Relaxed structures from a DFT study of these cases:
- O on As's site with added H near the interface of Al2O3 on As-terminated In0.5Ga0.5As(001)
- O on As's site near the interface of Al2O3 on As-terminated In0.5Ga0.5As(001)

They can include metastable forms and reference structures, such as a clean host or a free molecule. Learned potentials proposed many of the starting structures, and made any amorphous part.

A periodic cell (Al58As55Ga24H4In24O82, net moment 1 μB), relaxed in HSE06:
247
Lattice="11.849 0 0 0 11.7451 0 -0.5169 -0.4714 31.2563" pbc="T T T"
As 0.883 0.721 0.21
As 4.144 4.728 0.231
As 7.954 2.075 0.252
As 8.087 7.756 0.259
As 10.615 4.826 0.414
H 5.245 5.754 0.447
As 0.626 6.491 0.527
As 3.405 9.324 0.646
As 9.563 9.698 0.657
In 11.768 2.741 1.565
In 5.739 8.732 1.565
Ga 2.602 11.46 1.604
In 5.689 2.931 1.692
Ga 8.491 0.006 1.76
Ga 2.591 5.716 1.914
Ga 8.959 5.935 1.86
In 11.646 8.607 1.899
As 4.059 1.306 3.013
As 10.049 1.386 3.123
As 7.333 4.417 3.123
As 4.142 7.198 3.194
As 7.201 10.18 3.21
As 1.367 4.114 3.297
As 1.341 10.136 3.311
As 10.081 7.286 3.518
Ga 8.641 2.831 4.585
In 5.601 11.667 4.644
Ga 2.791 2.724 4.685
In 5.653 5.719 4.708
Ga 2.751 8.64 4.687
In 11.535 11.614 4.687
In 11.659 5.637 4.773
Ga 8.59 8.752 4.776
As 1.355 1.302 6.139
As 7.259 1.368 6.085
As 4.068 10.165 6.146
As 4.093 4.216 6.18
As 9.964 4.234 6.166
As 1.373 7.189 6.167
As 7.21 7.243 6.177
As 9.973 10.184 6.216
Ga 8.599 -0.081 7.619
In 5.7 2.785 7.645
In 11.604 2.78 7.61
Ga 2.691 5.707 7.622
Ga 8.597 5.755 7.606
In 11.59 8.652 7.626
Ga 2.697 11.593 7.632
In 5.649 8.731 7.664
As 4.077 1.325 9.095
As 9.996 1.336 9.087
As 1.28 4.29 9.107
As 7.25 4.3 9.104
As 4.036 7.205 9.054
As 9.96 7.205 9.091
As 1.321 10.139 9.095
As 7.248 10.217 9.123
Ga 2.684 2.807 10.514
Ga 8.657 2.831 10.533
In 5.605 5.771 10.544
Ga 2.668 8.635 10.541
In 5.684 -0.062 10.642
In 11.583 -0.137 10.569
In 11.456 5.69 10.616
Ga 8.609 8.706 10.562
As 1.299 1.404 11.994
As 4.021 4.279 12.009
As 1.244 7.172 11.993
As 7.189 7.236 11.997
As 4.09 10.096 11.958
As 9.989 10.16 12.046
As 7.304 1.479 12.084
As 9.871 4.224 12.159
Ga 2.746 -0.107 13.302
Ga 2.571 5.682 13.449
Ga 8.698 -0.016 13.5
In 5.781 3.074 13.539
Ga 8.233 5.599 13.54
In 11.501 8.59 13.513
In 5.663 8.704 13.536
In 11.59 2.807 13.601
O 6.836 4.718 14.522
As 4.179 1.321 14.753
As 3.954 7.138 14.837
As 1.381 10.19 14.76
As 9.772 7.014 14.882
As 7.346 10.263 14.88
As 10.116 1.285 15.132
As 1.324 4.252 15.121
In 5.608 5.655 16.208
Ga 2.818 8.836 16.249
Ga 8.72 8.754 16.287
In 5.572 -0.209 16.367
Ga 2.787 2.546 16.371
In 11.455 5.777 16.465
Ga 8.787 2.94 16.55
In -0.077 11.474 16.554
As 0.684 7.976 17.446
As 6.587 7.888 17.454
As 4.657 3.569 17.591
H 8.398 0.29 17.723
As 2.144 0.543 17.691
As 7.29 1.334 17.779
As 4.674 9.522 17.811
As 10.595 9.471 17.854
As 10.079 4.541 18.352
H 0.979 7.641 18.894
Al 3.14 3.98 19.361
O 9.696 -0.183 19.761
O 1.534 4.685 19.752
O 6.983 5.911 19.84
O 0.073 2.017 19.905
Al -0.044 3.806 19.91
Al 6.984 7.843 19.879
Al 1.626 1.058 19.983
Al 8.738 5.749 20.025
O 7.015 9.628 20.133
Al 7.496 1.744 20.195
O 4.609 0.317 20.347
Al 10.457 1.167 20.434
O 2.867 2.458 20.394
O 8.829 7.531 20.443
O 9.149 2.396 20.524
O 3.925 5.167 20.528
Al 8.417 10.677 20.46
O 6.113 2.761 20.739
Al 5.734 10.822 20.67
Al 4.519 1.924 20.801
Al 5.565 5.752 20.862
O 7.226 0.159 20.977
Al 2.24 5.839 21.03
O 5.533 7.52 21.083
O 1.152 -0.091 21.221
O 2.714 7.526 21.396
O 8.836 4.977 21.646
O 0.475 6.372 21.589
O 11.284 3.801 21.675
Al 9.866 8.292 21.736
O -0.256 8.882 21.825
O 9.198 9.951 21.893
Al 4.222 8.316 22.011
O 4.828 10.027 22.039
Al 9.375 3.33 22.064
O 10.542 0.929 22.246
Al 0.708 10.409 22.309
O 6.297 5.115 22.394
Al 1.147 7.859 22.353
O 4.405 2.67 22.504
Al 6.21 3.314 22.481
O 2.105 4.826 22.533
O 7.838 2.547 22.678
Al 0.29 5.01 22.664
Al 7.956 5.888 22.936
Al 2.82 3.32 22.952
O 9.277 7.183 23.027
O 1.986 9.421 22.993
Al 9.836 11.146 23.02
Al -0.359 2.024 23.312
O 1.337 2.513 23.368
Al 4.854 10.982 23.598
O 5.944 0.765 23.748
O 10.135 3.089 23.736
O 4.149 7.729 23.72
O 11.42 10.787 23.717
O 8.542 -0.01 24.021
Al 7.535 1.458 24.034
O 3.6 0.522 24.15
O 1.289 7.335 24.065
O 6.123 3.179 24.324
O -0.313 5.199 24.341
O 7.095 6.99 24.295
O 8.334 4.856 24.398
O 6.189 10.024 24.388
Al 4.701 1.931 24.491
Al 2.624 8.597 24.54
O 3.306 3.314 24.71
Al 8.824 7.618 24.711
Al 5.406 7.189 24.823
O 9.073 9.298 24.759
O 3.814 9.975 24.846
O 0.012 1.404 24.951
Al 9.995 4.408 24.97
Al 7.8 10.388 24.975
Al 6.697 4.661 25.117
Al -0.118 -0.282 25.326
Al 1.548 2.362 25.273
O 5.122 5.493 25.315
Al 0.859 6.17 25.322
Al 3.053 -0.311 25.681
O 7.947 1.675 25.808
Al 3.637 4.631 25.893
O 1.362 10.729 25.88
O 2.486 5.893 25.964
O 9.665 6.758 25.958
Al 5.375 9.866 26.006
O 2.499 1.276 26.315
O 4.992 1.951 26.298
O 1.013 3.628 26.31
O 5.354 8.108 26.342
O 2.263 8.436 26.295
O 10.383 0.07 26.468
O 9.893 3.484 26.481
Al 9.575 1.692 26.607
O 7.125 10.293 26.609
Al 6.607 2.337 26.772
O 6.839 4.102 26.764
O 0.341 6.734 26.921
O 4.428 11.086 26.903
Al 10.6 7.519 27.25
O 11.161 9.227 27.247
Al 1.152 9.542 27.309
O 3.548 3.841 27.504
Al 2.174 6.992 27.485
Al 3.536 2.017 27.573
Al 1.131 3.633 28.035
Al 10.669 10.817 27.954
Al 5.223 7.619 28.072
Al 7.738 10.002 28.245
Al 9.718 3.709 28.332
O 3.855 6.516 28.257
O 8.457 8.434 28.317
O 9.414 1.928 28.378
O 6.943 2.01 28.433
Al 6.776 4.846 28.365
O 6.606 6.581 28.441
O 0.513 11.098 28.351
O 1.81 8.454 28.638
O 1.894 2.107 28.655
O -0.47 4.087 28.731
O 1.704 5.278 28.74
O 9.095 11.101 28.696
Al 4.789 11.198 28.667
O 8.482 4.915 28.774
O 10.372 6.741 28.848
O 4.724 9.148 28.822
O 4.502 1.319 28.922
Al 3.635 4.888 29.015
O 6.593 11.143 29.03
Al 8.465 6.853 29.107
Al 8.036 0.786 29.208
O 5.462 4.088 29.249
O 3.015 11.039 29.224
Al 1.573 0.431 29.362
Al -0.062 5.719 29.378
Al 3.07 9.277 29.599
Al 5.717 2.342 29.706
H 9.467 9.454 30.487

A periodic cell (Al58As55Ga24H4In24O82, net moment 1 μB), relaxed in HSE06:
247
Lattice="11.849 0 0 0 11.7451 0 -0.5169 -0.4714 31.2563" pbc="T T T"
As 0.902 0.68 0.218
As 4.153 4.685 0.222
As 7.972 2.054 0.259
As 8.107 7.719 0.264
As 10.623 4.764 0.399
H 5.253 5.707 0.456
As 0.63 6.437 0.52
As 3.429 9.278 0.638
As 9.587 9.659 0.653
In 11.784 2.694 1.565
In 5.763 8.686 1.552
Ga 2.625 11.409 1.6
In 5.707 2.877 1.68
Ga 8.51 11.707 1.748
Ga 2.603 5.664 1.903
Ga 8.98 5.875 1.85
In 11.666 8.551 1.892
As 4.092 1.243 3.003
As 10.075 1.325 3.115
As 7.363 4.348 3.113
As 4.168 7.141 3.176
As 7.233 10.122 3.201
As 1.394 4.056 3.291
As 1.369 10.073 3.302
As 10.11 7.218 3.508
Ga 8.672 2.759 4.579
In 5.634 11.602 4.635
Ga 2.826 2.659 4.667
In 5.686 5.654 4.68
Ga 2.783 8.577 4.673
In 11.564 11.55 4.671
In 11.692 5.576 4.768
Ga 8.62 8.68 4.76
As 1.4 1.225 6.118
As 7.304 1.28 6.082
As 4.109 10.089 6.135
As 4.148 4.138 6.155
As 10.01 4.152 6.156
As 1.421 7.117 6.159
As 7.252 7.156 6.154
As 10.018 10.101 6.193
In 5.745 2.703 7.628
In 11.663 2.7 7.594
Ga 2.761 5.63 7.593
Ga 8.641 5.667 7.583
In 5.689 8.634 7.635
In 11.637 8.582 7.612
Ga 2.736 11.518 7.617
Ga 8.646 11.558 7.607
As 10.059 1.232 9.05
As 4.129 1.237 9.078
As 1.383 4.196 9.071
As 7.294 4.217 9.086
As 4.092 7.119 9.053
As 10.015 7.108 9.059
As 1.38 10.051 9.088
As 7.308 10.074 9.102
Ga 2.774 2.734 10.521
Ga 8.71 2.722 10.472
In 11.584 5.627 10.535
In 5.659 5.682 10.545
Ga 2.729 8.551 10.544
Ga 8.656 8.554 10.565
In 5.719 11.535 10.577
In 11.638 11.519 10.556
As 1.389 1.307 11.965
As 7.357 1.31 11.967
As 10.047 4.099 12.008
As 1.318 7.085 11.997
As 4.161 9.983 11.979
As 10.05 10.022 12.001
As 4.107 4.205 12.059
As 7.261 7.061 12.062
Ga 2.821 -0.184 13.303
Ga 8.758 -0.141 13.404
Ga 8.488 5.369 13.447
In -0.186 2.694 13.548
In 5.884 2.858 13.471
Ga 2.605 5.591 13.494
In 11.568 8.505 13.512
In 5.746 8.594 13.574
O 7.445 4.071 14.454
As 1.346 10.219 14.744
As 4.209 1.266 14.778
As 9.832 6.92 14.859
As 3.902 7.165 14.872
As 7.37 10.224 14.872
As 10.038 1.27 15
As 1.289 4.205 15.129
Ga 8.506 3.181 15.89
Ga 8.755 8.691 16.217
Ga 2.734 2.511 16.338
Ga 2.776 8.936 16.273
In 5.681 -0.165 16.414
In -0.167 -0.23 16.517
In 11.442 5.739 16.562
In 5.086 5.945 16.802
H 8.527 0.709 17.534
As 0.682 7.992 17.45
As 7.306 1.612 17.609
As 6.525 8.003 17.554
As 2.07 0.539 17.691
As 4.545 3.571 17.651
As 10.563 9.459 17.812
As 4.63 9.644 17.858
As 10.011 4.566 18.403
H 0.978 7.718 18.91
Al 3.078 4 19.438
O 9.656 -0.121 19.721
O 1.498 4.734 19.794
O 0.04 2.075 19.905
Al -0.103 3.876 19.931
O 6.975 5.969 19.887
Al 1.579 1.101 19.994
Al 6.966 7.895 19.955
Al 7.458 1.851 20.081
Al 8.75 5.818 20.056
O 6.985 9.678 20.183
O 4.539 0.367 20.338
Al 10.41 1.234 20.405
Al 8.38 10.753 20.446
O 2.816 2.49 20.452
O 9.101 2.456 20.517
O 8.795 7.605 20.489
O 3.901 5.209 20.554
Al 5.679 10.876 20.634
O 6.077 2.82 20.726
O 7.168 0.255 20.841
Al 4.489 1.966 20.819
Al 5.549 5.791 20.898
Al 2.21 5.89 21.063
O 5.503 7.558 21.125
O 1.117 -0.056 21.221
O 2.68 7.576 21.41
O 0.448 6.409 21.621
O 11.273 3.809 21.723
O 8.824 5.024 21.678
Al 9.827 8.365 21.773
O -0.289 8.926 21.842
O 9.173 10.039 21.887
Al 4.188 8.368 22.028
O 4.794 10.081 22.032
Al 9.339 3.364 22.077
O 10.51 1.003 22.226
Al 0.68 10.45 22.315
O 6.278 5.148 22.423
Al 1.11 7.902 22.376
O 4.394 2.711 22.513
Al 6.195 3.346 22.484
O 2.089 4.871 22.562
O 7.813 2.585 22.69
Al 0.27 5.045 22.691
Al 2.806 3.358 22.958
Al 7.94 5.931 22.96
O 1.955 9.462 23.007
Al 9.818 11.237 23.004
O 9.256 7.236 23.053
Al -0.38 2.099 23.292
O 1.329 2.548 23.375
Al 4.836 11.021 23.596
O 5.926 0.8 23.742
O 4.12 7.766 23.732
O 11.39 10.846 23.707
O 10.095 3.126 23.758
O 8.519 0.034 24.021
Al 7.51 1.504 24.048
O 1.258 7.378 24.088
O 3.582 0.558 24.153
O 6.109 3.202 24.337
O 7.073 7.032 24.309
O 8.31 4.899 24.424
O -0.332 5.229 24.366
O 6.17 10.062 24.386
Al 4.684 1.963 24.499
Al 2.6 8.637 24.551
O 3.295 3.344 24.716
Al 8.801 7.655 24.739
Al 5.381 7.219 24.827
O 9.054 9.332 24.789
O 3.796 10.01 24.847
O -0.015 1.452 24.938
Al 9.97 4.443 24.989
Al 7.782 10.426 24.974
Al 6.673 4.688 25.127
Al -0.135 -0.234 25.317
Al 1.529 2.391 25.272
O 5.1 5.522 25.321
Al 0.839 6.203 25.342
Al 3.033 -0.28 25.681
O 7.93 1.702 25.821
Al 3.616 4.66 25.9
O 1.339 10.759 25.87
O 2.472 5.928 25.973
O 9.652 6.787 25.977
Al 5.357 9.897 26.005
O 2.48 1.305 26.319
O 4.98 1.97 26.306
O 1.011 3.657 26.316
O 5.334 8.139 26.344
O 2.251 8.472 26.307
O 10.376 0.105 26.47
O 9.877 3.515 26.497
Al 9.564 1.725 26.609
O 7.105 10.322 26.609
Al 6.592 2.362 26.786
O 6.818 4.127 26.772
O 0.33 6.761 26.948
O 4.406 11.113 26.907
Al 10.584 7.552 27.268
O 11.152 9.255 27.259
Al 1.139 9.575 27.314
O 3.54 3.863 27.509
Al 2.169 7.027 27.493
Al 3.526 2.038 27.576
Al 1.13 3.652 28.041
Al 10.663 10.849 27.953
Al 5.216 7.643 28.072
Al 7.731 10.022 28.239
Al 9.711 3.728 28.35
O 3.847 6.541 28.265
O 8.451 8.453 28.316
O 0.511 11.128 28.348
O 9.407 1.947 28.385
O 6.935 2.037 28.447
Al 6.769 4.871 28.37
O 6.598 6.606 28.44
O 1.8 8.483 28.646
O 1.888 2.124 28.665
O -0.472 4.11 28.728
O 1.706 5.295 28.747
O 9.088 11.118 28.695
Al 4.783 11.219 28.669
O 8.474 4.937 28.781
O 4.723 9.172 28.823
O 4.495 1.341 28.926
O 10.364 6.764 28.863
Al 3.629 4.909 29.018
O 6.587 11.164 29.028
Al 8.458 6.87 29.107
Al 8.03 0.802 29.206
O 3.014 11.057 29.24
O 5.457 4.113 29.256
Al 1.574 0.447 29.368
Al -0.058 5.744 29.363
Al 3.071 9.293 29.602
Al 5.705 2.365 29.716
H 9.49 9.409 30.482

A periodic cell (Al58As55Ga24H4In24O82, charge -1), relaxed in HSE06:
247
Lattice="11.849 0 0 0 11.7451 0 -0.5169 -0.4714 31.2563" pbc="T T T"
As 0.96 0.702 0.233
As 7.967 2.054 0.244
As 4.157 4.67 0.186
As 8.136 7.703 0.275
As 10.654 4.753 0.383
H 5.257 5.696 0.407
As 0.655 6.431 0.485
As 3.487 9.294 0.628
As 9.62 9.647 0.653
In 11.819 2.7 1.58
In 5.81 8.674 1.561
Ga 2.678 11.413 1.609
In 5.736 2.884 1.677
Ga 8.543 11.699 1.746
Ga 2.633 5.655 1.887
Ga 9.022 5.861 1.852
In 11.707 8.537 1.888
As 4.146 1.238 3.017
As 10.116 1.313 3.117
As 7.405 4.339 3.118
As 4.212 7.123 3.17
As 7.283 10.109 3.212
As 1.441 4.055 3.298
As 1.417 10.06 3.298
As 10.162 7.2 3.51
Ga 8.72 2.746 4.592
Ga 2.878 2.651 4.679
In 5.738 5.648 4.693
Ga 2.836 8.563 4.677
In 11.619 11.537 4.68
In 5.693 11.594 4.652
In 11.746 5.571 4.789
Ga 8.679 8.664 4.775
As 1.464 1.204 6.13
As 7.368 1.263 6.1
As 4.173 10.067 6.142
As 4.213 4.118 6.17
As 10.073 4.129 6.167
As 1.489 7.1 6.174
As 7.319 7.134 6.172
As 10.089 10.077 6.208
In -0.12 2.679 7.617
Ga 2.83 5.609 7.617
Ga 8.716 5.642 7.612
In 11.71 8.561 7.645
Ga 2.811 11.493 7.641
Ga 8.72 11.538 7.627
In 5.809 2.679 7.658
In 5.755 8.613 7.656
As 4.214 1.194 9.113
As 10.138 1.203 9.072
As 1.464 4.163 9.091
As 7.369 4.19 9.11
As 4.163 7.096 9.076
As 10.108 7.066 9.092
As 1.465 10.022 9.117
As 7.39 10.044 9.111
Ga 8.789 2.694 10.505
Ga 2.851 2.695 10.556
In -0.163 5.587 10.592
In 5.736 5.661 10.573
Ga 2.815 8.524 10.597
Ga 8.744 8.528 10.583
In -0.122 11.493 10.591
In 5.817 11.487 10.624
As 7.49 1.235 11.999
As 1.472 1.274 12.007
As 10.16 4.034 12.043
As 4.265 9.935 12.036
As 10.148 9.978 12.016
As 4.191 4.171 12.078
As 1.433 7.036 12.062
As 7.342 7.053 12.069
Ga 2.908 11.522 13.345
In 5.972 2.78 13.433
Ga 8.597 5.354 13.411
Ga 8.954 -0.165 13.489
In -0.183 8.476 13.548
Ga 2.732 5.553 13.591
In -0.14 2.574 13.654
In 5.82 8.518 13.666
O 7.51 4.071 14.362
As 4.271 1.264 14.816
As 1.497 10.127 14.798
As 9.889 6.912 14.879
As 7.482 10.191 14.88
As 4.108 6.992 15.045
As 10.073 1.247 15.135
As 1.364 4.143 15.174
Ga 7.499 4.022 16.288
Ga 8.822 8.676 16.303
Ga 2.916 8.816 16.314
In 5.823 -0.146 16.389
Ga 2.765 2.433 16.438
In -0.093 11.461 16.474
In 11.505 5.707 16.56
In 5.559 5.748 16.88
H 8.685 1.188 17.323
As 0.781 7.925 17.483
As 7.313 1.77 17.567
As 6.571 8.064 17.594
As 2.087 0.492 17.784
As 4.461 3.455 17.888
As 10.687 9.419 17.855
As 4.712 9.721 17.873
As 9.918 4.586 18.338
H 1.07 7.625 18.939
Al 2.933 4.03 19.505
O 9.555 -0.144 19.673
O 1.359 4.756 19.805
O -0.031 2.038 19.941
Al -0.226 3.839 19.891
O 6.884 5.979 19.895
Al 7.445 1.875 20.037
Al 8.662 5.821 20.022
Al 6.898 7.921 19.975
Al 1.532 1.104 20.067
O 4.446 0.45 20.33
O 6.904 9.689 20.252
Al 10.359 1.139 20.446
O 9.094 2.415 20.519
O 8.735 7.596 20.464
Al 8.289 10.775 20.469
O 3.794 5.237 20.597
Al 5.563 10.911 20.561
Al 4.49 2.093 20.654
O 2.679 2.573 20.708
O 6.111 2.897 20.686
O 7.071 0.291 20.772
Al 5.461 5.81 20.914
Al 2.101 5.916 21.088
O 5.419 7.574 21.126
O 1.088 -0.059 21.277
O 2.594 7.596 21.434
O 8.752 5.033 21.649
O 11.146 3.871 21.651
O 0.363 6.44 21.656
Al 9.793 8.359 21.706
O -0.343 8.954 21.87
O 9.114 10.011 21.856
Al 9.305 3.375 22.029
Al 4.109 8.396 22.019
O 4.693 10.115 21.996
O 10.462 0.838 22.248
Al 6.17 3.376 22.446
O 6.231 5.184 22.441
Al 1.039 7.914 22.421
Al 0.623 10.462 22.365
O 4.417 2.728 22.462
O 1.978 4.817 22.531
O 7.781 2.62 22.672
Al 2.7 3.227 22.664
Al 0.18 5.025 22.662
Al 7.916 5.958 22.945
O 9.252 7.246 23.016
O 1.892 9.461 23.051
Al 9.727 11.016 23.162
Al 11.404 1.938 23.301
O 1.24 2.477 23.295
Al 4.775 11.044 23.558
O 5.875 0.803 23.743
O 10.07 3.049 23.7
O 4.076 7.784 23.724
O 11.378 10.824 23.798
O 8.447 0.097 24.014
Al 7.444 1.556 24.03
O 3.521 0.57 24.109
O 1.21 7.361 24.12
O 6.101 3.195 24.319
O 11.433 5.215 24.348
O 7.067 7.104 24.259
Al 4.619 1.999 24.417
O 8.301 4.919 24.414
O 6.109 10.068 24.355
O 9.028 9.494 24.529
O 3.219 3.334 24.601
Al 2.56 8.629 24.565
Al 8.786 7.781 24.65
Al 5.365 7.229 24.782
O 3.749 10.026 24.841
Al 9.938 4.339 24.912
Al 7.695 10.501 24.933
O -0.035 1.467 24.984
Al 6.652 4.684 25.093
Al 1.534 2.439 25.18
O 5.084 5.525 25.262
Al 0.807 6.132 25.34
Al -0.136 -0.213 25.378
Al 3.008 -0.246 25.658
O 7.884 1.714 25.822
Al 3.573 4.647 25.793
O 2.469 5.95 25.95
O 1.337 10.787 25.923
O 9.569 7.038 25.977
Al 5.303 9.896 25.972
O 1.005 3.727 26.231
O 2.445 1.345 26.275
O 4.929 2.007 26.255
O 5.307 8.139 26.311
O 2.227 8.491 26.324
O 10.335 0.106 26.485
O 9.851 3.5 26.462
Al 9.515 1.718 26.601
O 7.096 10.29 26.576
O 6.795 4.146 26.744
Al 6.537 2.384 26.761
O 0.3 6.746 26.938
O 4.397 11.148 26.873
Al 10.587 7.597 27.259
O 11.146 9.292 27.282
Al 1.135 9.604 27.341
O 3.507 3.89 27.443
Al 3.499 2.069 27.52
Al 2.156 7.036 27.472
Al 1.119 3.685 27.967
Al 5.207 7.658 28.041
Al 10.634 10.876 27.982
Al 7.689 10.055 28.234
Al 9.692 3.742 28.316
Al 6.754 4.886 28.339
O 3.834 6.568 28.255
O 9.371 1.968 28.374
O 6.893 2.073 28.428
O 6.586 6.62 28.422
O 8.392 8.502 28.391
O 0.476 11.168 28.373
O 1.856 2.158 28.618
Al 4.752 11.253 28.63
O 11.362 4.138 28.661
O 1.696 5.312 28.706
O 1.782 8.492 28.659
O 9.049 11.149 28.699
O 8.46 4.95 28.755
O 10.34 6.792 28.843
O 4.714 9.195 28.781
O 4.453 1.372 28.889
Al 3.615 4.921 28.963
O 6.548 11.213 28.987
Al 8.435 6.891 29.097
Al 7.991 0.838 29.188
O 5.425 4.138 29.211
O 2.993 11.067 29.205
Al -0.071 5.765 29.314
Al 1.568 0.486 29.354
Al 3.075 9.303 29.587
Al 5.659 2.393 29.695
H 9.516 9.388 30.478

A periodic cell (Al58As55Ga24H4In24O82, net moment 1 μB), relaxed in HSE06:
247
Lattice="11.849 0 0 0 11.7451 0 -0.5169 -0.4714 31.2563" pbc="T T T"
As 0.952 0.7 0.227
As 4.152 4.673 0.191
As 7.966 2.052 0.256
As 8.127 7.7 0.274
As 10.645 4.75 0.381
H 5.251 5.699 0.421
As 0.646 6.427 0.48
As 3.478 9.293 0.63
As 9.608 9.644 0.654
In 11.81 2.696 1.572
In 5.802 8.672 1.553
Ga 2.666 11.412 1.605
In 5.722 2.884 1.671
Ga 8.531 11.695 1.744
Ga 9.011 5.859 1.848
Ga 2.62 5.654 1.884
In 11.697 8.533 1.878
As 4.131 1.239 3.014
As 10.103 1.31 3.113
As 7.391 4.337 3.115
As 4.197 7.124 3.166
As 7.268 10.106 3.211
As 1.426 4.053 3.295
As 1.402 10.057 3.293
As 10.149 7.201 3.506
Ga 8.703 2.742 4.579
In 5.675 11.591 4.641
Ga 2.862 2.651 4.672
In 5.719 5.645 4.682
Ga 2.818 8.562 4.667
In 11.601 11.533 4.669
In 11.728 5.569 4.777
Ga 8.662 8.661 4.765
As 1.444 1.203 6.123
As 7.347 1.262 6.094
As 4.151 10.068 6.136
As 4.193 4.121 6.167
As 10.053 4.127 6.158
As 1.468 7.1 6.168
As 7.299 7.13 6.165
As 10.066 10.078 6.203
In 5.789 2.68 7.644
In 11.71 2.68 7.599
Ga 2.809 5.613 7.605
Ga 8.693 5.634 7.593
In 5.73 8.611 7.637
In 11.687 8.56 7.627
Ga 2.786 11.493 7.626
Ga 8.693 11.536 7.612
As 4.185 1.201 9.104
As 10.115 1.204 9.058
As 1.44 4.166 9.083
As 7.347 4.187 9.106
As 4.14 7.1 9.072
As 10.082 7.061 9.075
As 1.44 10.021 9.108
As 7.358 10.044 9.104
Ga 2.83 2.707 10.54
Ga 8.771 2.688 10.485
Ga 8.704 8.509 10.549
In 11.666 5.597 10.57
In 5.712 5.66 10.556
Ga 2.788 8.527 10.583
In -0.148 11.497 10.564
In 5.774 11.484 10.603
As 7.443 1.248 11.982
As 1.442 1.277 11.992
As 10.115 4.059 12.028
As 4.222 9.945 12.037
As 10.13 9.95 11.974
As 4.165 4.18 12.072
As 1.403 7.044 12.057
As 7.307 7.056 12.063
Ga 2.878 11.542 13.345
In 5.941 2.796 13.433
Ga 8.56 5.37 13.412
Ga 8.818 11.479 13.385
In 11.62 8.462 13.543
In -0.119 2.685 13.595
Ga 2.71 5.567 13.576
In 5.781 8.522 13.649
O 7.508 4.059 14.365
As 4.253 1.27 14.811
As 1.461 10.121 14.783
As 10.331 0.93 14.925
As 9.865 6.906 14.89
As 7.444 10.169 14.897
As 4.076 7.007 15.034
As 1.352 4.167 15.187
Ga 7.458 4.078 16.288
Ga 8.793 8.652 16.317
Ga 2.908 8.829 16.312
In 5.812 -0.118 16.394
Ga 2.764 2.454 16.423
In 11.482 5.71 16.579
In -0.005 11.349 16.662
In 5.509 5.776 16.885
H 8.741 1.214 17.231
As 7.366 1.795 17.514
As 0.784 7.907 17.496
As 6.551 8.072 17.6
As 2.153 0.515 17.818
As 4.467 3.469 17.857
As 10.655 9.35 17.919
As 4.702 9.739 17.867
As 9.925 4.571 18.347
H 1.084 7.595 18.946
Al 2.96 4.021 19.515
O 9.576 -0.135 19.658
O 1.383 4.747 19.802
O -0.007 2.036 19.944
Al -0.203 3.838 19.898
O 6.893 5.982 19.884
Al 7.472 1.884 20.022
Al 8.668 5.818 20.027
Al 6.912 7.923 19.984
Al 1.556 1.112 20.097
O 6.923 9.695 20.242
O 4.462 0.439 20.323
Al 10.379 1.138 20.458
O 9.115 2.418 20.513
O 8.747 7.595 20.457
Al 8.313 10.78 20.462
O 3.815 5.234 20.593
Al 5.588 10.912 20.577
O 7.091 0.298 20.744
Al 4.507 2.067 20.706
O 2.709 2.564 20.704
O 6.119 2.885 20.676
Al 5.477 5.815 20.917
Al 2.119 5.914 21.089
O 5.436 7.58 21.126
O 1.11 -0.065 21.285
O 2.614 7.594 21.431
O 11.159 3.881 21.648
O 8.761 5.032 21.649
O 0.383 6.438 21.65
Al 9.811 8.356 21.7
O 9.133 10.011 21.844
O -0.326 8.952 21.871
Al 9.324 3.376 22.031
Al 4.125 8.397 22.026
O 4.717 10.116 22.001
O 10.482 0.832 22.25
Al 6.191 3.378 22.446
O 6.246 5.183 22.435
Al 1.058 7.911 22.421
Al 0.637 10.46 22.376
O 4.434 2.727 22.47
O 1.996 4.818 22.531
O 7.797 2.618 22.664
Al 2.72 3.237 22.705
Al 0.195 5.027 22.666
Al 7.932 5.959 22.952
O 9.269 7.248 23.01
O 1.911 9.457 23.051
Al 9.732 10.983 23.186
Al 11.416 1.926 23.314
O 1.252 2.478 23.302
Al 4.791 11.042 23.569
O 5.892 0.803 23.735
O 10.087 3.047 23.699
O 4.094 7.781 23.727
O 11.394 10.821 23.806
O 8.461 0.103 24.012
Al 7.459 1.562 24.031
O 3.539 0.57 24.115
O 1.226 7.356 24.119
O 6.122 3.192 24.317
O 7.085 7.113 24.251
Al 4.641 1.993 24.429
O 8.315 4.918 24.418
O -0.403 5.215 24.35
O 6.125 10.072 24.363
O 9.043 9.511 24.504
O 3.237 3.335 24.605
Al 8.801 7.794 24.641
Al 2.576 8.625 24.57
Al 5.384 7.229 24.785
O 3.764 10.024 24.844
Al 9.955 4.334 24.916
Al 7.708 10.514 24.941
O -0.02 1.461 24.993
Al 6.67 4.676 25.105
Al 1.543 2.435 25.192
O 5.105 5.523 25.262
Al 0.82 6.131 25.345
Al -0.123 -0.218 25.389
Al 3.023 -0.249 25.664
O 7.895 1.71 25.827
Al 3.592 4.651 25.8
O 1.353 10.785 25.927
O 2.483 5.951 25.952
O 9.581 7.059 25.971
Al 5.319 9.893 25.98
O 1.017 3.728 26.236
O 2.462 1.345 26.279
O 4.947 2.005 26.26
O 5.324 8.137 26.315
O 2.239 8.487 26.327
O 10.343 0.103 26.49
O 9.863 3.497 26.465
Al 9.526 1.715 26.61
O 7.116 10.288 26.581
Al 6.553 2.377 26.774
O 6.807 4.139 26.754
O 0.309 6.744 26.943
O 4.412 11.146 26.877
Al 10.597 7.602 27.26
O 11.159 9.295 27.283
Al 1.148 9.603 27.345
O 3.524 3.889 27.446
Al 3.512 2.069 27.527
Al 2.17 7.034 27.477
Al 1.13 3.685 27.973
Al 5.22 7.657 28.047
Al 10.647 10.876 27.99
Al 7.703 10.056 28.242
Al 9.704 3.741 28.324
Al 6.764 4.883 28.348
O 3.847 6.566 28.259
O 9.383 1.967 28.382
O 6.907 2.073 28.441
O 6.599 6.617 28.423
O 8.402 8.502 28.396
O 0.491 11.169 28.374
O 1.869 2.159 28.622
Al 4.764 11.251 28.637
O 11.373 4.14 28.664
O 1.709 5.314 28.706
O 1.793 8.49 28.661
O 9.062 11.148 28.71
O 8.471 4.949 28.759
O 10.347 6.793 28.841
O 4.725 9.194 28.786
O 4.466 1.371 28.893
Al 3.629 4.921 28.967
O 6.561 11.213 28.993
Al 8.444 6.889 29.095
Al 8.004 0.836 29.199
O 5.434 4.137 29.222
O 3.005 11.068 29.21
Al -0.059 5.772 29.304
Al 1.579 0.487 29.356
Al 3.084 9.303 29.59
Al 5.669 2.391 29.703
H 9.499 9.388 30.479
